Relaxed structures: C2/m Zn2V2O7(021) on P-4m2 Si3Ge(112) [diamond structure (110)]

2 cells of Zn2V2O7(021) on 2 of Si3Ge(112), with [11-2] along [11-1]; the film is strained by +4.1% and −1.5% in the plane and −1.6% along its normal. The learned potential PET-MAD placed the film on the substrate, for up to three pairs of terminations. DFT then relaxed up to 6 Å on each side of the interface, with the rest of the substrate held and the rest of the film rigid, and the same atoms of each slab alone.

The strained slab of C2/m Zn2V2O7(021) alone (84 O, 24 V and 24 Zn atoms), relaxed in r2SCAN+rVV10:
132
Lattice="0 7.7543 0 -10.9406 0 0 0 0 33.6" pbc="T T F"
O -2.663 1.926 7.14
O -8.133 5.803 7.14
O -6.408 1.283 8.599
V -2.48 1.5 8.642
O -9.333 3.785 8.56
O -0.937 5.16 8.599
V -7.95 5.378 8.642
O -3.863 7.662 8.56
O -1.365 0.06 8.966
Zn -7.965 2.364 8.972
O -6.836 3.937 8.966
Zn -2.494 6.241 8.972
O -0.939 2.509 9.092
O -6.409 6.386 9.092
V -5.486 0.042 9.247
V -0.016 3.919 9.247
Zn -5.047 3.727 9.49
Zn -10.517 7.604 9.49
O -3.677 2.332 9.656
O -9.147 6.209 9.656
O -9.247 1.337 10.051
O -3.777 5.215 10.051
O -5.306 0.308 10.948
O -10.776 4.185 10.948
O -5.205 3.546 11.527
O -10.675 7.423 11.527
Zn -3.956 1.835 11.618
Zn -9.427 5.712 11.618
V -9.015 1.345 11.791
V -3.545 5.223 11.791
O -7.788 2.624 11.934
O -2.317 6.501 11.934
O -1.966 1.434 11.956
O -7.436 5.311 11.956
O -8.167 0.026 12.337
O -2.697 3.903 12.337
V -6.662 3.874 12.41
V -1.192 7.751 12.41
Zn -0.77 3.352 12.477
Zn -6.24 7.23 12.477
O -10.259 1.929 12.836
O -4.789 5.806 12.836
O -4.892 1.25 13.271
O -10.362 5.127 13.271
O -6.362 3.845 14.074
O -0.892 7.722 14.074
O -0.934 3.21 14.514
O -6.404 7.087 14.514
V -4.624 1.159 14.942
Zn -10.453 1.736 14.867
V -10.094 5.036 14.942
Zn -4.983 5.613 14.867
O -8.498 1.227 15.075
O -3.027 5.105 15.075
O -3.447 2.41 15.241
O -8.918 6.287 15.241
O -9.331 3.588 15.398
O -3.861 7.465 15.398
V -2.262 3.657 15.532
V -7.732 7.534 15.532
Zn -7.376 3.075 15.603
Zn -1.906 6.952 15.603
O -5.958 1.598 15.956
O -0.488 5.476 15.956
O -0.522 0.971 16.4
O -5.992 4.848 16.4
O -1.992 3.567 17.203
O -7.463 7.444 17.203
O -7.505 2.931 17.643
O -2.034 6.808 17.643
Zn -6.083 1.457 17.996
Zn -0.613 5.334 17.996
V -0.254 0.88 18.071
V -5.724 4.758 18.071
O -4.127 0.949 18.204
O -9.598 4.826 18.204
O -10.018 2.131 18.37
O -4.547 6.009 18.37
O -4.961 3.31 18.527
O -10.431 7.187 18.527
Zn -3.006 2.796 18.732
V -8.832 3.378 18.661
Zn -8.476 6.674 18.732
V -3.362 7.256 18.661
O -1.588 1.32 19.085
O -7.058 5.197 19.085
O -7.092 0.692 19.529
O -1.622 4.569 19.529
O -8.563 3.288 20.332
O -3.092 7.165 20.332
O -3.2 2.602 20.764
O -8.67 6.479 20.764
Zn -1.748 1.187 21.13
Zn -7.218 5.064 21.13
V -6.789 0.656 21.191
V -1.319 4.533 21.191
O -10.76 0.623 21.254
O -5.289 4.5 21.254
O -0.554 3.09 21.638
O -6.025 6.967 21.638
O -5.659 1.898 21.675
O -0.188 5.775 21.675
V -4.444 3.185 21.805
V -9.915 7.062 21.805
Zn -9.498 2.708 21.991
Zn -4.028 6.585 21.991
O -8.247 0.993 22.071
O -2.776 4.87 22.071
O -2.672 0.345 22.666
O -8.142 4.222 22.666
O -4.213 3.201 23.545
O -9.683 7.078 23.545
O -9.782 2.193 23.938
O -4.312 6.071 23.938
Zn -8.407 0.81 24.1
Zn -2.937 4.687 24.1
V -2.497 0.623 24.365
V -7.967 4.5 24.365
O -1.576 2.034 24.523
O -7.046 5.911 24.523
O -6.618 0.608 24.628
Zn -5.497 2.183 24.625
O -1.148 4.485 24.628
Zn -0.026 6.06 24.625
O -4.124 0.751 25.041
V -0.035 3.038 24.957
O -7.046 3.27 25.03
O -9.594 4.628 25.041
V -5.505 6.915 24.957
O -1.576 7.147 25.03
O -10.778 2.618 26.458
O -5.307 6.495 26.458
